Relaxed surfaces of BaCaAg4 (P6/mmm)

Miller indices refer to the conventional cell with roughly a = 4.8 Å, c = 7.8 Å. A slab's termination, or an adsorbate's site, needn't be the most stable one. Unless it was free, the lattice is the bulk crystal's, which may come from another functional.

A (10-12) slab (20 Ag, 5 Ba and 5 Ca atoms), relaxed in r2SCAN:
30
Lattice="4.808 0 0 0 11.4928 0 0 0 28.8161" pbc="T T F"
Ag 2.404 2.994 8.249
Ag 0 9.205 8.644
Ca 2.404 11.222 8.645
Ba 0 5.503 8.741
Ag 0 1.89 8.914
Ag 2.404 8.105 9.412
Ag 0 11.287 10.702
Ag 2.404 6.075 11.303
Ba 2.404 2.431 11.581
Ca 0 8.198 11.553
Ag 2.404 10.311 11.718
Ag 0 5.087 12.295
Ag 2.404 8.285 13.628
Ag 0 3.098 14.245
Ca 2.404 5.171 14.408
Ba 0 10.917 14.408
Ag 0 7.244 14.571
Ag 2.404 2.057 15.189
Ag 0 5.255 16.521
Ag 2.404 0.03 17.098
Ba 2.404 7.911 17.235
Ca 0 2.144 17.263
Ag 2.404 4.266 17.513
Ag 0 10.548 18.114
Ag 2.404 2.236 19.405
Ag 0 8.452 19.902
Ba 0 4.839 20.075
Ag 0 1.137 20.172
Ca 2.404 10.613 20.171
Ag 2.404 7.348 20.567

A (0001) slab (16 Ag, 4 Ba and 4 Ca atoms), relaxed in r2SCAN:
24
Lattice="4.808 0 0 0 8.3276 0 0 0 31.641" pbc="T T F"
Ba 0 0 8.212
Ag 2.404 1.373 10.265
Ag 0 2.754 10.324
Ag 0 5.574 10.324
Ag 2.404 6.955 10.265
Ca 2.404 4.164 11.745
Ca 0 0 11.927
Ag 0 2.782 13.389
Ag 0 5.545 13.389
Ag 2.404 1.393 13.474
Ag 2.404 6.935 13.474
Ba 2.404 4.164 15.779
Ba 0 0 15.862
Ag 0 2.771 18.167
Ag 0 5.557 18.167
Ag 2.404 1.382 18.252
Ag 2.404 6.946 18.252
Ca 2.404 4.164 19.714
Ca 0 0 19.896
Ag 2.404 1.41 21.317
Ag 2.404 6.918 21.317
Ag 0 2.791 21.376
Ag 0 5.537 21.376
Ba 2.404 4.164 23.429

A (10-13) slab (40 Ag, 10 Ba and 10 Ca atoms), relaxed in r2SCAN:
60
Lattice="9.6159 0 0 2.404 14.7909 0 0 0 26.9486" pbc="T T F"
Ba 9.617 0.385 8.077
Ag 4.806 3.69 8.561
Ag 9.615 3.768 8.662
Ca 2.421 5.688 9.001
Ca 7.192 5.677 8.992
Ag 2.379 2.529 9.248
Ag 7.234 2.524 9.242
Ag 2.402 8.935 9.224
Ag 7.212 8.914 9.209
Ag 4.802 7.725 9.71
Ag 9.619 7.703 9.663
Ba 4.815 11.245 10.245
Ba 9.61 11.234 10.25
Ag 2.382 0.102 10.627
Ag 7.232 0.099 10.625
Ag 4.807 5.289 11
Ag 9.617 5.344 11.074
Ca 4.808 2.045 11.169
Ag 2.404 13.634 11.228
Ca 9.615 2.117 11.338
Ag 7.211 13.71 11.4
Ag 2.409 4.157 11.822
Ag 7.205 4.155 11.82
Ba 2.41 7.738 12.43
Ba 7.206 7.725 12.398
Ag 7.212 11.337 12.823
Ag 2.405 11.394 12.89
Ag 2.415 1.798 13.31
Ag 7.201 1.799 13.311
Ca 4.808 13.395 13.474
Ca 9.616 13.395 13.474
Ag 4.797 10.201 13.639
Ag 9.627 10.201 13.638
Ag 4.807 0.606 14.058
Ag 9.616 0.663 14.125
Ba 4.802 4.261 14.519
Ba 9.622 4.275 14.551
Ag 4.803 7.843 15.127
Ag 9.623 7.844 15.128
Ag 2.405 13.08 15.549
Ca 7.213 9.883 15.611
Ag 7.212 13.157 15.721
Ca 2.404 9.954 15.78
Ag 2.405 6.71 15.948
Ag 7.211 6.656 15.874
Ag 4.829 11.897 16.321
Ag 9.595 11.901 16.323
Ba 2.397 0.754 16.704
Ba 7.218 0.765 16.698
Ag 2.41 4.274 17.239
Ag 7.209 4.296 17.286
Ag 4.81 3.064 17.725
Ag 9.615 3.086 17.74
Ag 4.833 9.47 17.7
Ag 9.594 9.475 17.707
Ca 4.791 6.312 17.948
Ca 9.636 6.322 17.956
Ag 7.213 8.232 18.286
Ag 2.406 8.31 18.388
Ba 7.211 11.614 18.871

A (11-24) slab (28 Ag, 7 Ba and 7 Ca atoms), relaxed in r2SCAN:
42
Lattice="8.3276 0 0 0 12.4579 0 0 0 25.5895" pbc="T T F"
Ag 1.359 1.815 8.216
Ag 6.969 1.815 8.216
Ba 0 5.115 8.296
Ca 0 11.285 8.27
Ag 1.357 8.455 8.686
Ag 6.97 8.455 8.686
Ag 2.788 12.321 9.51
Ag 5.54 12.321 9.51
Ca 4.164 9.391 9.645
Ba 4.164 3.149 9.788
Ag 2.781 6.547 10.061
Ag 5.546 6.547 10.061
Ag 1.397 10.397 10.908
Ag 6.931 10.397 10.908
Ba 0 1.314 11.31
Ca 0 7.509 11.35
Ag 1.396 4.622 11.477
Ag 6.932 4.622 11.477
Ag 2.779 8.556 12.465
Ag 5.549 8.556 12.465
Ca 4.164 5.698 12.795
Ba 4.164 11.927 12.795
Ag 2.779 2.84 13.125
Ag 5.549 2.84 13.125
Ag 1.396 6.774 14.113
Ag 6.932 6.774 14.113
Ca 0 3.887 14.239
Ba 0 10.082 14.28
Ag 1.397 0.999 14.682
Ag 6.931 0.999 14.682
Ag 2.781 4.849 15.528
Ag 5.546 4.849 15.528
Ba 4.164 8.247 15.801
Ca 4.164 2.005 15.945
Ag 2.788 11.533 16.08
Ag 5.54 11.533 16.08
Ag 1.357 2.941 16.904
Ag 6.97 2.941 16.904
Ca 0 0.111 17.319
Ba 0 6.281 17.293
Ag 1.359 9.581 17.374
Ag 6.969 9.581 17.374
